Relaxed structures: R-3m Bi2Te3(0001) on R-3c LaAlO3(01-12)

5 cells of Bi2Te3(0001) on 3 of LaAlO3(01-12), with [10-10] along [2-201]; the film is strained by +3.2% and −0.7% in the plane and −1.5% along its normal. The learned potential PET-MAD placed the film on the substrate, for up to three pairs of terminations. DFT then relaxed up to 6 Å on each side of the interface, with the rest of the substrate held and the rest of the film rigid, and the same atoms of each slab alone.

The strained slab of R-3m Bi2Te3(0001) alone (30 Bi and 45 Te atoms), relaxed in r2SCAN+rVV10:
75
Lattice="5.3394 5.3496 0 -10.6788 5.3496 0 0 0 43.2" pbc="T T F"
Te 0.199 0.279 7.521
Te -3.004 3.489 7.521
Te 1.267 4.559 7.521
Te -6.208 6.698 7.521
Te -1.936 7.768 7.521
Bi 2.005 2.092 9.197
Bi -5.47 4.232 9.197
Bi -1.199 5.302 9.197
Bi 3.073 6.372 9.197
Bi -4.402 8.511 9.197
Te -0.457 2.835 11.218
Te 3.814 3.905 11.218
Te -7.933 4.975 11.218
Te -3.661 6.045 11.218
Te 0.61 7.115 11.218
Bi 0.292 0.382 13.238
Bi -2.911 3.592 13.238
Bi 1.36 4.662 13.238
Bi -6.115 6.802 13.238
Bi -1.843 7.872 13.238
Te -2.184 1.111 14.929
Te 2.088 2.18 14.929
Te -5.388 4.32 14.929
Te -1.116 5.39 14.929
Te -4.32 8.6 14.929
Te -0.457 2.837 17.899
Te 3.815 3.906 17.899
Te -7.932 4.976 17.899
Te -3.66 6.046 17.899
Te 0.611 7.116 17.899
Bi 0.273 0.359 19.587
Bi -2.93 3.569 19.587
Bi 1.341 4.639 19.587
Bi -6.134 6.779 19.587
Bi -1.862 7.849 19.587
Te 2.062 2.151 21.599
Te -5.414 4.291 21.599
Te -1.142 5.361 21.599
Te 3.129 6.43 21.599
Te -4.346 8.57 21.599
Bi -0.419 2.879 23.612
Bi 3.852 3.949 23.612
Bi -7.895 5.019 23.612
Bi -3.623 6.089 23.612
Bi 0.648 7.159 23.612
Te 0.308 0.397 25.303
Te -2.896 3.607 25.303
Te 1.376 4.677 25.303
Te -6.1 6.817 25.303
Te -1.828 7.887 25.303
Te 2.035 2.123 28.273
Te -5.44 4.263 28.273
Te -1.169 5.333 28.273
Te 3.103 6.403 28.273
Te -4.372 8.543 28.273
Bi -0.439 2.856 29.962
Bi 3.833 3.926 29.962
Bi -7.914 4.996 29.962
Bi -3.642 6.066 29.962
Bi 0.629 7.136 29.962
Te 0.307 0.396 31.97
Te -2.896 3.606 31.97
Te 1.375 4.676 31.97
Te -6.1 6.815 31.97
Te -1.829 7.885 31.97
Bi -2.155 1.141 34.014
Bi 2.116 2.211 34.014
Bi -5.359 4.351 34.014
Bi -1.087 5.421 34.014
Bi -4.291 8.63 34.014
Te -0.353 2.95 35.692
Te 3.919 4.02 35.692
Te -7.828 5.09 35.692
Te -3.557 6.16 35.692
Te 0.715 7.229 35.692
